Relaxed structures from a DFT study of an O vacancy near the interface of amorphous SiO2 on amorphous InGaZnO4 (model 2)

They can include metastable forms and reference structures, such as a clean host or a free molecule. Learned potentials proposed many of the starting structures, and made any amorphous part.

A periodic cell (Ga20In20O149Si35Zn20, charge +2), relaxed in r2SCAN:
244
Lattice="11 0 0 0 11 0 0 0 26.7144" pbc="T T T"
In 0.015 8.997 0.004
In 8.431 5.795 0.074
O 3.54 9.029 0.143
Zn 9.035 1.135 0.211
O 7.007 1.444 0.161
O 7.266 3.947 0.535
Zn 10.752 3.488 0.594
O 6.715 6.891 0.718
Zn 5.873 0.148 0.903
O 6.778 9.464 0.878
O 9.753 10.505 0.952
Ga 2.553 10.479 1.083
Zn 2.683 7.539 1.219
O 9.752 7.741 1.221
Zn 2.399 2.503 1.683
O 3.951 6.203 1.675
O 4.226 0.052 1.778
O 9.585 2.386 1.835
O 1.456 9.135 1.812
O 1.048 4.038 2.013
O 1.615 0.815 2.146
O 9.096 5.298 2.094
In 8.509 9.176 2.166
Zn 10.74 6.524 2.302
Zn 10.579 0.663 2.404
In 7.9 3.433 2.555
In 5.725 6.618 2.552
O 3.555 3.273 2.953
O 1.483 6.788 2.995
In 2.834 5.181 3.148
O 6.62 1.996 3.355
O 7.477 7.641 3.379
Ga 4.553 10.272 3.447
O 8.97 10.739 3.497
Ga 1.651 8.562 3.627
In 0.026 3.51 3.73
O 6.764 5.052 3.663
O 3.553 8.747 3.703
Ga 8.49 6 3.78
O 6.349 10.189 3.763
Zn 4.836 2.37 4.015
Zn 1.907 0.754 4.187
Ga 7.429 0.627 4.294
O 0.18 1.577 4.313
O 9.142 4.016 4.414
O 4.437 6.232 4.388
O 10.056 6.734 4.411
O 3.825 0.619 4.491
O 0.902 9.952 4.637
Zn 6.875 8.692 5.032
Zn 10.088 0.029 5.136
O 1.59 4.539 5.061
Ga 5.704 5.154 5.341
Ga 3.762 7.694 5.435
O 8.58 1.249 5.619
O 4.609 3.605 5.624
O 1.847 7.763 5.564
In 0.394 6.228 5.944
O 6.739 6.788 5.972
O 5.012 9.018 5.989
O 8.276 9.505 6.126
Ga 2.803 3.561 6.177
O 6.099 0.948 6.35
O 2.414 1.747 6.442
In 9.024 3.147 6.375
In 4.206 0.107 6.53
O 7.034 4.302 6.549
Ga 1.056 9.412 6.482
O 9.679 5.287 6.997
Ga 7.955 5.863 6.989
O 4.16 6.572 6.982
O 10.944 10.909 6.952
Zn 7.781 0.287 7.26
Zn 6.111 2.667 7.265
O 2.634 9.842 7.317
Ga 0.822 1.45 7.397
O 10.882 3.021 7.354
Zn 5.657 7.775 7.444
O 10.822 8.251 7.502
Ga 9.004 8.729 7.571
O 2.895 4.044 7.961
O 1.285 6.079 7.962
O 8.102 2.172 8.103
Ga 3.163 5.883 8.342
O 8.065 7.201 8.317
Zn 10.996 4.612 8.527
O 4.258 0.642 8.634
O 8.272 9.905 8.821
Zn 3.131 2.383 8.934
O 5.469 3.035 9.039
O 5.421 8.701 9.057
O 1.347 1.459 9.19
Ga 0.699 7.562 9.155
In 3.557 9.64 9.16
O 7.73 4.655 9.645
O 2.632 7.608 9.572
Ga 8.496 2.713 9.798
O 4.461 5.773 9.789
Ga 8.69 6.22 9.798
O 10.492 6.255 9.817
Ga 5.863 4.545 9.955
Zn 9.776 10.259 9.991
O 0.329 9.144 10.256
O 9.495 1.114 10.413
In 5.236 1.327 10.402
O 10.309 3.602 10.373
In 6.923 8.919 10.436
Ga 0.165 1.907 10.496
O 3.604 2.587 10.855
O 3.471 10.568 11.026
O 7.241 2.299 11.121
Ga 3.768 7.099 11.123
O 7.97 7.088 11.236
O 6.114 10.684 11.343
O 8.657 9.646 11.61
In 1.546 10.146 11.704
Ga 3.749 4.012 11.899
O 5.662 4.598 11.898
O 5.399 7.878 11.86
O 0.842 1.185 12.021
Zn 10.433 4.736 11.972
In 7.831 0.541 12.201
O 3.077 5.73 12.233
O 2.796 8.329 12.291
In 9.601 8.061 12.531
O 10.839 6.434 12.639
Zn 6.942 3.341 12.833
In 6.678 6.385 12.832
In 4.415 9.722 12.769
Zn 1.5 7.172 13.153
O 6.104 1.792 13.448
O 8.192 4.726 13.396
O 0.36 9.087 13.354
O 2.945 3.459 13.46
O 10.488 3.572 13.637
O 2.378 10.68 13.724
O 8.956 0.831 13.805
In 1.178 2.155 13.778
O 8.137 7.491 13.959
O 5.497 10.453 14.305
In 3.373 5.213 14.431
O 5.284 6.276 14.463
Si 1.149 9.988 14.504
Si 9.251 4.141 14.569
Si 5.582 0.997 14.77
O 0.137 0.169 14.962
Si 9.499 0.071 15.087
O 2.073 6.663 15.09
O 8.957 9.55 15.189
O 4.144 1.57 15.275
O 8.327 3.083 15.37
Si 8.164 8.172 15.444
O 1.668 2.637 15.641
O 4.031 8.274 15.644
O 9.815 5.146 15.719
Si 5.309 7.292 15.776
O 1.517 9.112 15.795
O 6.61 8.206 15.896
O 6.594 1.237 16.027
Si 3.166 2.486 16.149
Si 2.514 7.891 16.104
O 3.879 4.056 16.208
O 9.151 0.819 16.461
Si 7.984 1.928 16.47
O 8.944 7.378 16.589
O 5.084 6.275 17.01
Si 9.401 5.917 17.106
Si 4.649 4.795 17.495
O 3.09 2.001 17.663
O 2.523 7.574 17.662
O 5.915 3.925 17.883
O 8.194 5.16 17.867
O 8.015 2.521 17.963
O 10.572 6.154 18.186
O 0.705 0.826 18.417
Si 7.408 3.904 18.518
O 3.616 4.864 18.698
Si 1.972 1.812 18.808
Si 2.558 7.951 19.249
O 1.365 3.231 19.282
O 9.853 9.796 19.255
O 2.974 9.486 19.497
Si 10.824 0.082 19.577
Si 10.841 6.56 19.75
O 1.111 7.55 19.813
O 2.87 1.119 19.964
O 3.634 7.067 20.047
O 7.385 3.925 20.122
Si 3.776 5.475 20.204
O 9.882 1.156 20.366
O 9.653 7.44 20.425
Si 2.536 10.652 20.548
O 0.1 5.17 20.555
Si 9.263 9.006 20.596
O 0.938 10.555 20.642
Si 1.234 4.013 20.696
O 5.242 5.243 20.759
O 7.67 9.066 20.947
O 2.629 4.76 21.076
Si 6.494 4.456 21.378
Si 9.362 0.598 21.808
O 0.967 2.867 21.803
O 9.796 9.986 21.834
O 7.74 0.547 21.911
O 3.17 10.553 22
O 5.893 3.227 22.238
Si 7.209 10.015 22.212
O 7.338 5.475 22.266
O 5.618 9.87 22.305
O 10.021 1.509 22.965
Si 4.392 10.62 23.028
Si 0.448 2.249 23.193
O 4.908 1.093 23.429
O 9.617 4.967 23.415
O 8.828 7.396 23.359
Si 8.266 5.875 23.522
Si 5.337 2.628 23.612
O 7.813 9.717 23.699
O 1.378 1.196 24.028
O 3.978 3.364 24.179
O 0.47 3.455 24.259
O 0.939 5.988 24.283
Si 8.864 8.668 24.357
O 3.871 9.909 24.375
Si 10.779 4.875 24.504
O 6.491 2.833 24.75
O 3.209 7.333 24.802
O 10.303 9.184 24.806
O 7.563 5.642 24.93
Si 2.061 6.348 25.389
O 5.577 8.3 25.42
Si 3.997 8.644 25.354
Si 1.218 1.242 25.65
Si 3.483 3.507 25.706
O 8.165 8.191 25.779
O 2.756 4.935 25.919
O 10.248 4.896 26.063
O 10.805 1.803 26.221
O 2.405 2.331 26.252
O 1.538 10.777 26.258
Si 6.391 2.908 26.367
Si 6.731 8.232 26.512
O 1.311 7.122 26.603
O 4.78 3.164 26.668

A periodic cell (Ga20In20O149Si35Zn20, charge +1, net moment 1 μB), relaxed in r2SCAN:
244
Lattice="11 0 0 0 11 0 0 0 26.7144" pbc="T T T"
In 0.034 8.97 0.019
O 6.992 1.413 0.143
In 8.426 5.762 0.077
O 3.555 9.02 0.148
Zn 9.029 1.091 0.204
O 7.256 3.924 0.54
Zn 10.723 3.454 0.638
O 6.728 6.878 0.732
Zn 5.889 0.123 0.94
O 6.822 9.449 0.888
O 9.771 10.469 0.938
Ga 2.567 10.477 1.093
Zn 2.714 7.53 1.249
O 9.782 7.708 1.246
Zn 2.354 2.524 1.711
O 3.991 6.19 1.696
O 4.243 0.015 1.805
O 9.534 2.323 1.784
O 1.468 9.136 1.817
O 1.632 0.808 2.149
O 0.997 4.035 2.064
O 9.083 5.279 2.099
In 8.542 9.135 2.188
Zn 10.769 6.45 2.303
Zn 10.593 0.67 2.401
In 7.921 3.413 2.561
In 5.764 6.593 2.585
O 3.529 3.265 2.977
O 1.522 6.786 2.963
In 2.882 5.199 3.201
O 6.631 1.971 3.349
O 7.506 7.599 3.434
Ga 4.582 10.246 3.482
O 9.011 10.73 3.465
Ga 1.653 8.548 3.631
O 6.791 5.023 3.698
O 3.556 8.734 3.713
Ga 8.525 5.953 3.829
O 6.386 10.157 3.755
In 0.115 3.539 3.881
Zn 4.847 2.362 4.022
Ga 7.473 0.592 4.247
Zn 1.943 0.755 4.199
O 0.189 1.555 4.29
O 9.164 4.001 4.406
O 4.487 6.239 4.411
O 10.116 6.663 4.418
O 3.872 0.601 4.514
O 0.929 9.955 4.635
O 1.617 4.607 5.104
Zn 6.887 8.633 5.079
Zn 10.096 10.974 5.142
Ga 5.75 5.126 5.379
Ga 3.772 7.697 5.439
O 8.581 1.204 5.609
O 4.6 3.627 5.572
O 1.845 7.752 5.564
O 5.065 8.997 5.964
O 8.396 9.435 6.001
In 0.342 6.29 6.071
Ga 2.837 3.582 6.166
O 6.719 6.671 6.159
In 8.981 3.134 6.337
O 2.448 1.758 6.371
O 6.124 0.948 6.458
Ga 1.118 9.423 6.477
In 4.243 0.128 6.585
O 7.018 4.173 6.57
O 4.067 6.623 7
O 10.988 10.902 6.958
O 10.942 3.032 7.082
O 9.639 5.298 7.142
Zn 7.822 0.28 7.264
Ga 0.857 1.467 7.314
Ga 7.831 5.7 7.323
O 2.699 9.841 7.312
Zn 6.18 2.589 7.491
Zn 5.589 7.772 7.498
O 10.888 8.238 7.464
Ga 9.046 8.693 7.495
O 2.933 4.066 7.941
O 8.184 2.201 8.111
O 1.21 6.05 8.156
Zn 0.076 4.447 8.421
Ga 3.141 5.899 8.38
O 8.098 7.305 8.366
O 4.256 0.719 8.704
O 8.405 9.988 8.687
Zn 3.209 2.4 8.919
O 5.427 8.828 9.043
O 1.345 1.632 9.096
Ga 0.791 7.719 9.207
In 3.53 9.77 9.241
O 5.632 2.982 9.289
O 7.725 4.832 9.362
O 2.701 7.676 9.57
O 4.489 5.85 9.745
Zn 10.031 10.323 9.727
Ga 8.518 2.846 9.775
Ga 8.781 6.314 9.819
O 0.754 9.52 9.994
Ga 5.819 4.602 10.081
O 10.296 3.749 10.207
O 10.431 6.951 10.197
O 9.6 1.155 10.283
In 7.05 8.965 10.303
Ga 0.219 2.046 10.448
In 5.136 1.437 10.81
O 3.523 2.827 10.802
Ga 3.819 7.139 11.095
O 3.601 10.761 11.15
O 7.922 7.093 11.225
O 7.527 2.409 11.267
O 8.928 9.582 11.332
O 6.33 10.727 11.309
Ga 2.59 4.061 11.67
O 5.437 7.908 11.802
In 1.627 10.309 11.799
In 8.233 0.515 11.901
O 5.91 4.767 11.893
O 0.793 1.294 11.987
Zn 10.837 4.646 12.052
O 3.032 5.828 12.194
In 9.683 7.915 12.336
O 2.849 8.478 12.293
In 4.659 9.68 12.666
O 10.935 6.353 12.816
Zn 6.869 3.349 12.874
In 6.713 6.391 12.852
O 5.551 1.972 13.085
Zn 1.562 7.276 13.151
O 0.298 9.14 13.272
O 2.457 3.606 13.434
O 10.377 3.441 13.575
O 8.015 4.611 13.78
O 8.403 0.312 13.878
In 1.049 2.048 13.927
O 8.201 7.446 13.881
O 2.015 10.971 13.873
In 3.398 5.219 14.288
O 5.272 10.635 14.295
O 5.192 6.378 14.402
Si 5.284 1.22 14.518
Si 0.87 10.048 14.536
Si 9.271 4.017 14.655
O 10.758 0.14 15.032
O 2.126 6.707 15.043
O 3.865 1.744 15.122
Si 9.153 10.781 15.168
Si 8.123 7.949 15.427
O 9.137 9.188 15.432
O 8.715 2.796 15.552
O 3.962 8.436 15.607
O 6.347 1.715 15.65
O 9.949 5.03 15.75
Si 5.209 7.412 15.694
O 6.553 8.276 15.704
O 1.373 9.122 15.747
O 1.486 2.719 15.787
Si 2.457 7.965 16.04
Si 3.02 2.611 16.165
O 3.806 4.152 16.18
Si 7.763 1.819 16.414
O 8.52 0.403 16.503
O 8.513 6.944 16.608
O 4.955 6.429 16.953
Si 9.438 5.727 17.131
Si 4.652 4.912 17.413
O 2.462 7.657 17.609
O 3.117 2.057 17.66
O 6.039 4.198 17.678
O 7.646 2.281 17.954
O 8.558 4.745 18.052
O 10.579 6.309 18.12
O 0.72 0.867 18.421
Si 7.368 3.766 18.501
O 3.728 4.844 18.707
Si 1.996 1.851 18.801
Si 2.556 7.998 19.192
O 1.383 3.265 19.28
O 9.881 9.835 19.257
O 2.971 9.53 19.465
Si 10.843 0.125 19.584
Si 10.849 6.617 19.704
O 1.135 7.583 19.815
O 3.663 7.109 19.945
O 2.894 1.155 19.958
O 7.182 3.794 20.093
Si 3.8 5.527 20.185
O 9.889 1.19 20.372
O 9.67 7.482 20.417
O 0.083 5.206 20.487
Si 2.557 10.685 20.533
Si 9.285 9.046 20.592
Si 1.232 4.07 20.676
O 0.959 10.611 20.654
O 5.222 5.333 20.865
O 2.613 4.849 21.035
O 7.694 9.108 20.951
Si 6.433 4.419 21.387
Si 9.387 0.628 21.821
O 0.981 2.94 21.811
O 9.821 10.017 21.835
O 7.767 0.571 21.957
O 3.208 10.556 21.975
O 7.402 5.354 22.243
Si 7.244 10.031 22.238
O 5.796 3.215 22.252
O 5.654 9.882 22.335
O 10.059 1.543 22.965
Si 4.4 10.604 23.038
Si 0.488 2.28 23.196
O 8.794 7.358 23.338
O 9.662 4.954 23.432
O 4.886 1.075 23.481
Si 8.283 5.82 23.512
Si 5.295 2.616 23.643
O 7.859 9.702 23.712
O 1.406 1.206 24.025
O 3.941 3.35 24.212
O 0.52 3.46 24.288
O 0.961 5.989 24.314
Si 8.882 8.615 24.357
O 3.857 9.859 24.355
Si 10.808 4.87 24.538
O 6.466 2.833 24.756
O 3.251 7.293 24.829
O 10.335 9.091 24.802
O 7.576 5.591 24.92
Si 2.083 6.336 25.422
O 5.603 8.31 25.433
Si 4.015 8.624 25.367
Si 1.222 1.233 25.651
Si 3.471 3.492 25.746
O 8.181 8.142 25.779
O 2.758 4.923 25.969
O 10.262 4.879 26.09
O 10.802 1.784 26.208
O 2.391 2.323 26.282
O 1.557 10.769 26.254
Si 6.382 2.883 26.377
Si 6.755 8.219 26.527
O 1.339 7.12 26.627
O 4.774 3.139 26.691

A periodic cell (Ga20In20O149Si35Zn20, charge +2), relaxed in r2SCAN:
244
Lattice="11 0 0 0 11 0 0 0 26.7144" pbc="T T T"
O 4.75 3.103 0.001
In 10.984 9.062 0.029
In 8.321 5.739 0.076
O 1.317 6.96 0.093
O 3.562 9.102 0.139
Zn 8.965 1.109 0.207
O 6.965 1.403 0.165
Zn 10.668 3.408 0.623
O 7.224 3.917 0.577
O 6.65 6.88 0.73
O 6.79 9.454 0.879
Zn 5.862 0.124 0.992
O 9.736 10.522 0.965
Ga 2.534 10.533 1.096
Zn 2.801 7.661 1.235
O 9.82 7.763 1.244
Zn 2.33 2.586 1.727
Zn 0.016 6.271 1.653
O 4.198 0.049 1.827
O 9.487 2.346 1.793
O 3.912 6.248 1.757
O 1.493 9.12 1.804
O 0.941 4.129 2.01
O 1.579 0.857 2.111
O 9.127 5.335 2.107
In 8.531 9.174 2.177
Zn 10.512 0.714 2.445
In 7.913 3.434 2.624
In 5.741 6.616 2.604
O 3.375 3.328 3.123
O 1.19 6.731 3.175
In 2.788 5.313 3.269
O 6.56 2.022 3.363
O 7.552 7.636 3.379
Ga 4.52 10.231 3.492
O 8.925 10.767 3.49
Ga 1.572 8.514 3.626
O 6.806 5.069 3.671
O 3.492 8.704 3.696
O 6.33 10.173 3.721
Ga 8.565 6.013 3.778
In 0.161 3.568 3.882
Zn 4.777 2.392 4.038
Zn 1.907 0.727 4.143
Ga 7.347 0.646 4.342
O 0.203 1.585 4.281
O 9.239 4.053 4.423
O 4.455 6.245 4.417
O 3.803 0.605 4.497
O 0.867 9.939 4.612
Zn 6.879 8.692 5.033
Zn 10.05 0.026 5.132
O 1.607 4.657 5.184
Ga 5.784 5.202 5.379
O 9.462 6.57 5.357
Ga 3.758 7.722 5.469
O 8.6 1.304 5.563
O 1.835 7.775 5.6
O 4.683 3.659 5.7
O 6.674 6.829 5.979
O 5.009 9.055 5.953
O 8.311 9.553 6.054
O 6.122 0.976 6.218
Ga 2.864 3.635 6.227
In 0.404 6.326 6.221
O 2.528 1.812 6.433
In 9.023 3.163 6.407
O 7.208 4.391 6.492
Ga 1.095 9.462 6.479
In 4.248 0.121 6.558
Ga 8.21 6.026 6.749
O 10.985 10.955 6.922
O 4.112 6.615 7
O 10.982 3.057 7.11
Zn 7.783 0.285 7.202
Zn 6.119 2.723 7.203
Ga 0.909 1.479 7.317
O 2.672 9.876 7.318
Zn 5.682 7.759 7.454
O 10.873 8.289 7.473
Ga 9.041 8.771 7.512
O 9.647 5.277 7.782
O 8.03 2.128 8.012
O 2.782 4.119 8.02
O 1.293 6.173 8.169
O 8.069 7.295 8.221
Ga 3.21 5.962 8.433
Zn 0.447 4.374 8.518
O 4.364 0.637 8.676
O 8.421 10.037 8.724
Zn 3.311 2.416 8.909
O 5.484 3.069 8.985
O 5.484 8.79 8.996
O 1.435 1.557 9.083
Ga 0.798 7.749 9.247
In 3.584 9.682 9.202
Ga 8.9 6.083 9.503
O 2.745 7.658 9.643
Ga 8.257 2.644 9.716
Zn 10.043 10.39 9.738
O 7.844 4.507 9.799
O 4.578 5.831 9.757
Ga 5.916 4.546 9.939
O 0.753 9.535 9.996
O 10.406 6.968 10.168
O 9.585 1.343 10.284
In 7.077 8.774 10.293
O 0.075 3.867 10.385
Ga 0.339 2.047 10.451
In 5.192 1.198 10.662
O 3.612 2.565 10.837
O 7.926 6.9 11.021
O 7.187 2.095 11.127
O 3.659 10.603 11.123
Ga 3.825 7.077 11.179
O 8.976 9.519 11.306
O 6.334 10.497 11.361
O 5.697 4.505 11.847
O 5.481 7.789 11.831
In 1.688 10.254 11.793
In 8.196 0.368 11.886
O 0.787 1.185 11.967
Ga 3.808 3.925 11.957
Zn 10.992 4.708 12.069
O 3.123 5.678 12.183
In 9.69 7.771 12.167
O 2.911 8.397 12.37
In 6.728 6.214 12.739
In 4.723 9.593 12.726
Zn 6.902 3.141 12.862
O 0.013 6.371 12.851
O 5.466 1.979 13.205
Zn 1.532 7.386 13.275
O 0.371 9.129 13.277
O 2.793 3.478 13.426
O 10.514 3.49 13.57
O 8.064 4.489 13.561
O 8.232 7.295 13.744
O 8.555 0.703 13.802
In 1.196 2.048 13.815
O 2.112 10.958 13.846
O 5.183 6.213 14.339
O 5.389 10.595 14.319
In 3.235 5.228 14.387
Si 0.947 10.065 14.522
Si 5.302 1.171 14.616
Si 9.316 4.02 14.568
O 10.828 0.148 14.992
O 8.976 9.331 15.002
Si 9.201 10.918 15.037
O 2.034 6.713 15.143
Si 8.155 7.978 15.224
O 3.887 1.583 15.298
O 8.715 2.86 15.502
O 6.576 8.153 15.543
O 4.012 8.31 15.53
Si 5.253 7.267 15.606
O 6.389 1.691 15.72
O 1.517 2.757 15.678
O 9.865 5.103 15.665
O 1.465 9.173 15.76
Si 2.508 7.985 16.076
Si 3.011 2.58 16.182
O 3.79 4.115 16.195
O 8.617 0.449 16.434
Si 7.835 1.859 16.409
O 8.747 7.209 16.495
O 5.063 6.327 16.91
Si 9.387 5.831 17.047
Si 4.608 4.868 17.442
O 2.584 7.714 17.642
O 3.005 2.107 17.701
O 5.872 4.008 17.846
O 7.8 2.372 17.938
O 8.287 4.97 17.858
O 10.522 6.227 18.133
O 0.637 0.897 18.441
Si 7.348 3.818 18.485
O 3.6 4.966 18.672
Si 1.898 1.889 18.837
Si 2.56 8.027 19.235
O 1.28 3.298 19.316
O 9.809 9.863 19.271
O 2.959 9.561 19.519
Si 10.778 0.141 19.603
Si 10.814 6.627 19.692
O 1.095 7.606 19.74
O 2.802 1.201 19.992
O 7.295 3.853 20.095
O 3.617 7.136 20.059
Si 3.757 5.539 20.19
O 9.841 1.205 20.414
O 9.64 7.499 20.404
O 0.065 5.262 20.545
Si 9.239 9.054 20.6
Si 2.5 10.721 20.557
Si 1.188 4.102 20.714
O 0.902 10.605 20.658
O 5.209 5.264 20.778
O 7.65 9.098 20.969
O 2.6 4.831 21.059
Si 6.449 4.426 21.358
Si 9.336 0.629 21.852
O 0.918 2.983 21.857
O 9.77 10.018 21.858
O 7.716 0.565 21.988
O 3.157 10.627 22.001
O 7.354 5.405 22.24
Si 7.195 10.023 22.249
O 5.837 3.221 22.254
O 5.603 9.869 22.328
O 10.003 1.546 23.003
Si 4.372 10.623 23.031
Si 0.426 2.299 23.223
O 8.784 7.361 23.36
O 4.911 1.07 23.495
O 9.607 4.954 23.476
Si 8.233 5.836 23.517
Si 5.319 2.615 23.637
O 7.799 9.689 23.732
O 1.362 1.222 24.032
O 3.951 3.33 24.212
O 0.458 3.466 24.341
O 3.811 9.858 24.334
O 0.91 6 24.411
Si 8.842 8.622 24.37
Si 10.751 4.879 24.579
O 6.465 2.84 24.781
O 10.291 9.121 24.818
O 7.502 5.602 24.915
O 3.157 7.314 24.941
O 5.562 8.3 25.421
Si 3.985 8.649 25.36
Si 2.054 6.28 25.513
Si 1.181 1.229 25.652
Si 3.466 3.444 25.741
O 8.147 8.127 25.793
O 2.764 4.875 25.985
O 10.209 4.904 26.145
O 10.76 1.768 26.217
O 2.369 2.296 26.288
O 1.505 10.756 26.251
Si 6.361 2.871 26.399
Si 6.712 8.226 26.522

A periodic cell (Ga20In20O149Si35Zn20), relaxed in r2SCAN:
244
Lattice="11 0 0 0 11 0 0 0 26.7144" pbc="T T T"
In 0.023 8.981 0.042
O 6.973 1.409 0.131
In 8.405 5.761 0.084
Zn 9.012 1.091 0.205
O 3.537 9.031 0.151
O 7.238 3.923 0.53
Zn 10.696 3.461 0.656
O 6.717 6.891 0.739
O 6.82 9.463 0.899
O 9.759 10.479 0.948
Zn 5.892 0.141 0.991
Ga 2.554 10.492 1.105
Zn 2.7 7.542 1.263
O 9.77 7.722 1.263
Zn 2.319 2.543 1.73
O 3.986 6.205 1.697
O 4.231 0.017 1.818
O 9.494 2.322 1.762
O 1.451 9.151 1.822
O 1.62 0.821 2.148
O 0.962 4.044 2.081
O 9.06 5.284 2.089
In 8.533 9.147 2.217
Zn 10.757 6.448 2.309
Zn 10.57 0.693 2.413
In 7.9 3.414 2.565
In 5.753 6.611 2.598
O 3.532 3.292 2.948
O 1.518 6.799 2.944
In 2.881 5.219 3.217
O 6.603 1.964 3.33
O 7.498 7.603 3.456
Ga 4.564 10.249 3.501
O 8.987 10.746 3.481
Ga 1.631 8.558 3.641
O 6.773 5.03 3.692
O 3.534 8.741 3.707
O 6.372 10.159 3.747
Ga 8.515 5.947 3.834
In 0.116 3.573 3.932
Zn 4.823 2.373 4.018
Zn 1.923 0.775 4.221
Ga 7.435 0.603 4.278
O 0.167 1.574 4.254
O 9.143 4.015 4.388
O 4.479 6.257 4.414
O 10.118 6.656 4.397
O 3.852 0.614 4.516
O 0.908 9.979 4.636
O 1.625 4.635 5.101
Zn 6.872 8.64 5.102
Zn 10.088 0.021 5.152
Ga 5.737 5.132 5.381
Ga 3.748 7.713 5.446
O 1.82 7.77 5.541
O 8.576 1.243 5.596
O 4.573 3.64 5.557
O 5.049 9.008 5.952
O 8.37 9.469 6.019
In 0.31 6.324 6.088
Ga 2.82 3.593 6.185
O 6.681 6.673 6.191
In 8.953 3.172 6.338
O 6.118 0.948 6.397
O 2.413 1.77 6.356
O 7 4.169 6.534
Ga 1.104 9.459 6.482
In 4.223 0.146 6.592
O 10.938 3.076 7.011
O 4.024 6.645 6.999
O 10.991 10.95 6.967
O 9.583 5.327 7.118
Zn 7.814 0.294 7.25
O 2.7 9.824 7.3
Ga 0.843 1.522 7.361
Ga 7.766 5.705 7.384
O 10.881 8.268 7.444
Zn 6.159 2.59 7.457
Zn 5.555 7.777 7.507
Ga 9.044 8.738 7.516
O 2.927 4.08 7.948
O 8.155 2.184 8.089
O 1.171 6.058 8.133
Zn 0.005 4.467 8.409
Ga 3.107 5.915 8.387
O 8.11 7.368 8.38
O 4.227 0.72 8.683
O 8.438 10.056 8.7
Zn 3.226 2.434 8.981
O 5.439 8.861 9.028
O 1.313 1.746 9.133
O 5.586 2.989 9.23
Ga 0.783 7.739 9.199
In 3.526 9.767 9.243
O 7.6 4.949 9.257
O 2.683 7.663 9.561
O 4.472 5.865 9.726
Zn 10.069 10.406 9.749
Ga 8.546 2.732 9.767
Ga 8.783 6.303 9.81
Ga 5.781 4.6 10.048
O 0.778 9.546 9.959
O 10.111 3.811 10.077
O 10.421 6.991 10.188
In 7.077 8.964 10.282
O 9.667 1.22 10.366
Ga 0.284 2.245 10.57
In 5.17 1.457 10.836
O 3.592 2.851 10.85
Ga 3.804 7.09 11.109
O 3.612 10.751 11.145
O 7.442 2.349 11.207
O 7.942 7.103 11.217
O 8.954 9.592 11.328
O 6.337 10.705 11.317
Ga 2.399 3.95 11.656
O 5.434 7.878 11.79
In 1.634 10.292 11.791
In 8.237 0.499 11.925
O 5.956 4.757 11.858
O 0.787 1.236 12.021
Zn 0.029 4.598 12.067
O 3.009 5.763 12.183
In 9.713 7.9 12.31
O 2.851 8.442 12.279
In 4.662 9.655 12.65
O 10.929 6.327 12.82
In 6.742 6.384 12.823
Zn 6.894 3.343 12.852
Zn 1.587 7.196 13.129
O 5.622 1.95 13.155
O 0.313 9.122 13.254
O 2.57 3.499 13.455
O 10.406 3.415 13.61
O 8.041 4.605 13.756
O 8.467 0.357 13.903
In 1.09 2.014 13.935
O 8.22 7.447 13.87
O 2.085 10.902 13.875
In 3.478 5.149 14.212
O 5.325 10.581 14.282
O 5.243 6.343 14.388
Si 0.921 9.996 14.519
Si 5.336 1.159 14.558
Si 9.286 4.011 14.647
O 10.83 0.102 15.038
O 2.189 6.626 15.027
O 3.914 1.655 15.179
Si 9.22 10.787 15.176
Si 8.142 7.951 15.411
O 9.146 9.197 15.427
O 8.677 2.828 15.566
O 3.99 8.386 15.605
O 6.381 1.601 15.731
Si 5.244 7.37 15.68
O 6.573 8.258 15.704
O 1.391 9.039 15.722
O 1.519 2.647 15.811
O 9.956 5.022 15.756
Si 2.486 7.891 16.014
Si 3.06 2.568 16.167
O 3.849 4.106 16.163
Si 7.808 1.798 16.443
O 8.641 0.425 16.53
O 8.544 6.961 16.602
O 5.019 6.378 16.94
Si 9.438 5.724 17.125
Si 4.661 4.874 17.401
O 2.49 7.609 17.594
O 3.149 2.062 17.687
O 6.014 4.126 17.749
O 7.702 2.266 17.987
O 8.528 4.766 18.046
O 10.579 6.287 18.13
O 0.734 0.856 18.417
Si 7.384 3.746 18.522
O 3.696 4.862 18.672
Si 2.008 1.845 18.799
Si 2.569 7.982 19.166
O 1.383 3.251 19.285
O 9.877 9.831 19.257
O 2.98 9.52 19.434
Si 10.852 0.113 19.572
Si 10.86 6.611 19.703
O 1.143 7.583 19.795
O 2.889 1.142 19.97
O 3.667 7.107 19.952
O 7.238 3.776 20.122
Si 3.808 5.52 20.155
O 9.91 1.185 20.368
O 9.687 7.479 20.426
O 0.107 5.208 20.498
Si 2.561 10.66 20.516
Si 9.294 9.041 20.596
O 0.963 10.576 20.638
Si 1.25 4.064 20.677
O 5.247 5.315 20.798
O 2.64 4.832 21.027
O 7.703 9.1 20.96
Si 6.444 4.419 21.379
Si 9.397 0.628 21.813
O 0.995 2.941 21.818
O 9.829 10.018 21.837
O 7.776 0.571 21.944
O 3.212 10.511 21.958
O 7.383 5.373 22.249
Si 7.253 10.035 22.24
O 5.78 3.234 22.25
O 5.664 9.886 22.34
O 10.059 1.549 22.957
Si 4.396 10.6 23.028
Si 0.487 2.287 23.199
O 8.784 7.369 23.346
O 4.859 1.085 23.445
O 9.649 4.965 23.436
Si 8.27 5.832 23.518
Si 5.274 2.623 23.634
O 7.868 9.719 23.717
O 1.4 1.214 24.03
O 3.921 3.353 24.209
O 0.508 3.471 24.285
O 0.951 5.998 24.318
Si 8.879 8.624 24.369
O 3.858 9.868 24.354
Si 10.796 4.879 24.543
O 6.447 2.828 24.748
O 3.241 7.307 24.83
O 10.332 9.091 24.816
O 7.56 5.6 24.922
Si 2.074 6.349 25.426
O 5.594 8.324 25.445
Si 4.006 8.636 25.375
Si 1.209 1.242 25.659
Si 3.455 3.498 25.747
O 8.17 8.152 25.784
O 2.752 4.935 25.965
O 10.247 4.885 26.09
O 10.786 1.793 26.202
O 2.372 2.339 26.282
O 1.55 10.78 26.258
Si 6.366 2.88 26.371
Si 6.747 8.235 26.541
O 1.33 7.13 26.629
O 4.761 3.142 26.683
